Relaxed surfaces of NiB (Cmcm)

Miller indices refer to the conventional cell with roughly a = 2.9 Å, b = 7.3 Å, c = 3.0 Å. A slab's termination, or an adsorbate's site, needn't be the most stable one. Unless it was free, the lattice is the bulk crystal's, which may come from another functional.

A (111) slab (10 B and 10 Ni atoms), relaxed in RPBE:
20
Lattice="3.9931 0 0 -1.1074 4.0762 0 0 0 22.8496" pbc="T T F"
B -0.085 3.834 7.075
Ni 0.966 1.869 7.229
Ni 2.967 0.228 7.547
B 2.949 2.438 7.541
B -0.134 1.606 8.948
Ni -0.112 3.788 9.219
Ni 1.881 2.153 9.613
B 2.971 0.255 9.761
B 2.784 3.485 11.057
Ni -0.099 1.588 11.191
Ni 0.77 4.018 11.658
B 1.88 2.121 11.792
B 2.801 1.275 13.089
Ni 2.783 3.454 13.237
Ni 0.783 1.818 13.63
B 0.805 4 13.901
Ni 2.805 1.302 15.303
B 1.715 3.168 15.309
Ni -0.295 3.738 15.621
B 0.756 1.773 15.775

A (111) slab with H added as an adsorbate (30 B, 1 H and 30 Ni atoms), relaxed in RPBE with the first 30 atoms held:
61
Lattice="-5.1005 4.0762 0 -6.8789 -4.0762 0 0 0 22.8496" pbc="T T F"
B -10.957 -0.243 5.825
B -6.964 -0.243 5.825
B -2.971 -0.243 5.825
Ni -5.913 -2.207 5.979
Ni -7.02 1.869 5.979
Ni -3.027 1.869 5.979
B -7.923 -1.638 6.291
B -3.93 -1.638 6.291
Ni -9.013 0.228 6.297
Ni -5.019 0.228 6.297
Ni -1.026 0.228 6.297
B -5.037 2.438 6.291
B -7.013 -2.47 7.698
B -8.121 1.606 7.698
B -4.128 1.606 7.698
Ni -10.984 -0.288 7.969
Ni -6.991 -0.288 7.969
Ni -2.998 -0.288 7.969
Ni -8.991 -1.924 8.363
Ni -4.998 -1.924 8.363
Ni -6.105 2.153 8.363
B -9.009 0.255 8.511
B -5.016 0.255 8.511
B -1.023 0.255 8.511
B -8.088 -0.591 9.807
B -4.095 -0.591 9.807
B -5.202 3.485 9.807
Ni -6.978 -2.488 9.941
Ni -8.086 1.588 9.941
Ni -4.092 1.588 9.941
Ni -10.107 -0.061 10.411
Ni -6.107 -0.063 10.405
Ni -2.112 -0.056 10.415
B -8.99 -1.956 10.537
B -5.004 -1.959 10.543
B -6.101 2.123 10.536
B -8.059 -2.803 11.845
B -9.174 1.268 11.833
B -5.179 1.26 11.826
Ni -8.082 -0.633 11.982
Ni -4.097 -0.642 11.982
Ni -5.205 3.454 11.998
Ni -7.184 1.806 12.347
Ni -3.219 1.811 12.347
Ni -6.083 -2.291 12.441
B -10.068 -0.091 12.64
B -6.059 -0.087 12.649
B -2.094 -0.087 12.639
Ni -8.113 -2.766 14.009
B -5.182 -0.929 14.05
Ni -9.122 1.297 13.983
Ni -5.183 1.301 14.042
B -6.282 3.153 14.021
B -9.147 -0.905 14.052
Ni -11.172 -0.362 14.364
Ni -7.178 -0.325 14.36
Ni -3.185 -0.34 14.356
B -7.224 1.771 14.514
B -3.249 1.782 14.51
B -6.097 -2.269 14.654
H -6.161 -3.015 15.665

A (111) slab with H added as an adsorbate (30 B, 1 H and 30 Ni atoms), relaxed in RPBE with the first 30 atoms held:
61
Lattice="-5.1005 4.0762 0 -6.8789 -4.0762 0 0 0 22.8496" pbc="T T F"
B -10.957 -0.243 5.825
B -6.964 -0.243 5.825
B -2.971 -0.243 5.825
Ni -5.913 -2.207 5.979
Ni -7.02 1.869 5.979
Ni -3.027 1.869 5.979
B -7.923 -1.638 6.291
B -3.93 -1.638 6.291
Ni -9.013 0.228 6.297
Ni -5.019 0.228 6.297
Ni -1.026 0.228 6.297
B -5.037 2.438 6.291
B -7.013 -2.47 7.698
B -8.121 1.606 7.698
B -4.128 1.606 7.698
Ni -10.984 -0.288 7.969
Ni -6.991 -0.288 7.969
Ni -2.998 -0.288 7.969
Ni -8.991 -1.924 8.363
Ni -4.998 -1.924 8.363
Ni -6.105 2.153 8.363
B -9.009 0.255 8.511
B -5.016 0.255 8.511
B -1.023 0.255 8.511
B -8.088 -0.591 9.807
B -4.095 -0.591 9.807
B -5.202 3.485 9.807
Ni -6.978 -2.488 9.941
Ni -8.086 1.588 9.941
Ni -4.092 1.588 9.941
Ni -10.102 -0.062 10.402
Ni -6.103 -0.06 10.418
Ni -2.119 -0.065 10.408
B -8.99 -1.957 10.538
B -5.001 -1.952 10.541
B -6.101 2.118 10.549
B -8.067 -2.803 11.831
B -9.176 1.276 11.827
B -5.179 1.27 11.853
Ni -8.086 -0.623 11.984
Ni -4.097 -0.623 12.002
Ni -5.201 3.453 11.989
Ni -6.1 -2.271 12.371
Ni -7.202 1.824 12.375
Ni -3.211 1.82 12.387
B -10.068 -0.066 12.635
B -2.08 -0.078 12.635
B -6.05 -0.067 12.691
Ni -8.072 -2.76 14.038
B -9.151 -0.861 14.047
Ni -9.169 1.317 14.033
B -5.177 -0.887 14.15
Ni -5.164 1.344 14.117
B -6.275 3.185 14.068
Ni -11.171 -0.306 14.366
Ni -7.206 -0.302 14.367
Ni -3.165 -0.307 14.403
B -6.144 -2.287 14.517
B -7.234 1.783 14.53
B -3.203 1.838 14.513
H -4.627 -0.107 15.165
